Relaxed surfaces of IrBi2 (P31m)

Miller indices refer to the conventional cell with roughly a = 6.5 Å, c = 6.2 Å. A slab's termination, or an adsorbate's site, needn't be the most stable one. Unless it was free, the lattice is the bulk crystal's, which may come from another functional.

A (0001) slab with H added as an adsorbate (Bi12HIr6), relaxed in r2SCAN with the first 12 atoms held:
19
Lattice="6.6782 0 0 -3.3391 5.7835 0 0 0 24.2733" pbc="T T F"
Bi 2.545 0 5.995
Bi -1.273 2.204 5.995
Bi 2.066 3.579 5.995
Ir 4.979 0 7.529
Ir 0.849 1.471 7.529
Ir -2.49 4.312 7.529
Bi 3.339 1.928 8.747
Bi 0 3.856 8.747
Bi 0 0 9.613
Bi 2.544 0 12.16
Bi -1.272 2.203 12.16
Bi 2.067 3.58 12.16
Ir 0.848 1.477 13.664
Ir 4.187 4.307 13.663
Ir 4.988 0.001 13.898
Bi 3.281 2.003 14.922
Bi -0.058 3.781 14.922
H 4.681 0.001 15.467
Bi -3.021 5.782 15.834

A (0001) slab with H added as an adsorbate (Bi12HIr6), relaxed in r2SCAN with the first 12 atoms held:
19
Lattice="6.6782 0 0 -3.3391 5.7835 0 0 0 24.2733" pbc="T T F"
Bi 2.545 0 5.995
Bi -1.273 2.204 5.995
Bi 2.066 3.579 5.995
Ir 4.979 0 7.529
Ir 0.849 1.471 7.529
Ir -2.49 4.312 7.529
Bi 3.339 1.928 8.747
Bi 0 3.856 8.747
Bi 0 0 9.613
Bi 2.544 0 12.16
Bi -1.272 2.203 12.16
Bi 2.067 3.58 12.16
Ir -2.459 4.258 13.698
Ir 4.987 0 13.816
Ir 0.846 1.465 13.816
H -0.79 1.368 14.435
Bi 3.303 1.916 14.969
Bi 0.028 3.881 14.969
Bi -3.191 5.527 15.908

A (0001) slab with CO added as an adsorbate (Bi12CIr6O), relaxed in r2SCAN with the first 12 atoms held:
20
Lattice="6.6782 0 0 -3.3391 5.7835 0 0 0 24.2733" pbc="T T F"
Bi 2.545 0 5.995
Bi -1.273 2.204 5.995
Bi 2.066 3.579 5.995
Ir 4.979 0 7.529
Ir 0.849 1.471 7.529
Ir -2.49 4.312 7.529
Bi 3.339 1.928 8.747
Bi 0 3.856 8.747
Bi 0 0 9.613
Bi 2.544 0 12.16
Bi -1.272 2.203 12.16
Bi 2.067 3.58 12.16
Ir 4.984 0.007 13.652
Ir 0.841 1.47 13.652
Ir 4.133 4.404 14.323
Bi 3.223 1.742 14.962
Bi 0.216 3.863 14.96
Bi -0.387 0.671 15.911
C 4.318 4.087 16.12
O -2.2 3.812 17.247
